Relaxed crystal structures

Sr3In11 (Immm), relaxed in r2SCAN:
{"group": "Immm", "cell": {"a": 4.892, "b": 11.353, "c": 14.343}, "sites": [["Sr", "2a", 0, 0, 0], ["Sr", "4i", 0, 0, 0.3136], ["In", "2d", 0.5, 0, 0.5], ["In", "4h", 0, 0.1995, 0.5], ["In", "8l", 0, 0.2756, 0.1477], ["In", "8l", 0, 0.374, 0.3412]]}

SrIn2P2 (P63/mmc), relaxed in r2SCAN:
{"group": "P6_3/mmc", "cell": {"a": 4.123, "c": 17.932}, "sites": [["Sr", "2a", 0, 0, 0], ["In", "4f", "2/3", "1/3", 0.1722], ["P", "4f", "1/3", "2/3", 0.1089]]}

SrIn4 (I4/mmm), relaxed in r2SCAN:
{"group": "I4/mmm", "cell": {"a": 4.905, "c": 12.128}, "sites": [["Sr", "2a", 0, 0, 0], ["In", "4d", 0, 0.5, 0.25], ["In", "4e", 0, 0, 0.3856]]}

NaSrIn8 (P4/mmm), relaxed in r2SCAN:
{"group": "P4/mmm", "cell": {"a": 4.82, "c": 12.452}, "sites": [["Sr", "1a", 0, 0, 0], ["Na", "1d", 0.5, 0.5, 0.5], ["In", "2h", 0.5, 0.5, 0.1118], ["In", "2g", 0, 0, 0.3883], ["In", "4i", 0, 0.5, 0.2512]]}

CaIn4 (I4/mmm), relaxed in r2SCAN:
{"group": "I4/mmm", "cell": {"a": 4.819, "c": 12.182}, "sites": [["Ca", "2a", 0, 0, 0], ["In", "4d", 0, 0.5, 0.25], ["In", "4e", 0, 0, 0.3875]]}

SrCd2In2 (I4/mmm), relaxed in r2SCAN:
{"group": "I4/mmm", "cell": {"a": 4.72, "c": 12.324}, "sites": [["Sr", "2a", 0, 0, 0], ["Cd", "4d", 0, 0.5, 0.25], ["In", "4e", 0, 0, 0.386]]}

SrCaMgIn7 (Pmm2), relaxed in r2SCAN:
{"group": "Pmm2", "cell": {"a": 4.74, "b": 4.762, "c": 12.391}, "sites": [["Sr", "1a", 0, 0, 0], ["Ca", "1d", 0.5, 0.5, 0.5029], ["Mg", "1b", 0, 0.5, 0.2536], ["In", "1c", 0.5, 0, 0.2527], ["In", "1d", 0.5, 0.5, 0.1151], ["In", "1d", 0.5, 0.5, 0.8904], ["In", "1a", 0, 0, 0.39], ["In", "1a", 0, 0, 0.6114], ["In", "1b", 0, 0.5, 0.7498], ["In", "1c", 0.5, 0, 0.7508]]}

SrTl2In2 (I4/mmm), relaxed in r2SCAN:
{"group": "I4/mmm", "cell": {"a": 5.036, "c": 12.158}, "sites": [["Sr", "2a", 0, 0, 0], ["Tl", "4d", 0, 0.5, 0.25], ["In", "4e", 0, 0, 0.3855]]}

Sr2AuIn7 (P4mm), relaxed in r2SCAN:
{"group": "P4mm", "cell": {"a": 4.705, "c": 12.47}, "sites": [["Sr", "1a", 0, 0, 0], ["Sr", "1b", 0.5, 0.5, 0.4857], ["In", "1b", 0.5, 0.5, 0.1094], ["In", "1b", 0.5, 0.5, 0.8848], ["Au", "1a", 0, 0, 0.3799], ["In", "1a", 0, 0, 0.5949], ["In", "2c", 0.5, 0, 0.2552], ["In", "2c", 0.5, 0, 0.7413]]}

SrCaAuIn7 (P4mm), relaxed in r2SCAN:
{"group": "P4mm", "cell": {"a": 4.642, "c": 12.55}, "sites": [["Ca", "1a", 0, 0, 0], ["Sr", "1b", 0.5, 0.5, 0.4839], ["In", "1b", 0.5, 0.5, 0.1065], ["In", "1b", 0.5, 0.5, 0.8869], ["Au", "1a", 0, 0, 0.3815], ["In", "1a", 0, 0, 0.5951], ["In", "2c", 0.5, 0, 0.2536], ["In", "2c", 0.5, 0, 0.7424]]}

SrCaZnIn7 (P4mm), relaxed in r2SCAN:
{"group": "P4mm", "cell": {"a": 4.704, "c": 12.178}, "sites": [["Ca", "1a", 0, 0, 0], ["Sr", "1b", 0.5, 0.5, 0.4829], ["In", "1b", 0.5, 0.5, 0.106], ["In", "1b", 0.5, 0.5, 0.8806], ["Zn", "1a", 0, 0, 0.3741], ["In", "1a", 0, 0, 0.5885], ["In", "2c", 0.5, 0, 0.2527], ["In", "2c", 0.5, 0, 0.7366]]}

SrCaHgIn7 (P4mm), relaxed in r2SCAN:
{"group": "P4mm", "cell": {"a": 4.767, "c": 12.378}, "sites": [["Ca", "1a", 0, 0, 0], ["Sr", "1b", 0.5, 0.5, 0.4918], ["In", "1b", 0.5, 0.5, 0.1113], ["In", "1b", 0.5, 0.5, 0.8888], ["Hg", "1a", 0, 0, 0.3882], ["In", "1a", 0, 0, 0.6096], ["In", "2c", 0.5, 0, 0.251], ["In", "2c", 0.5, 0, 0.7499]]}
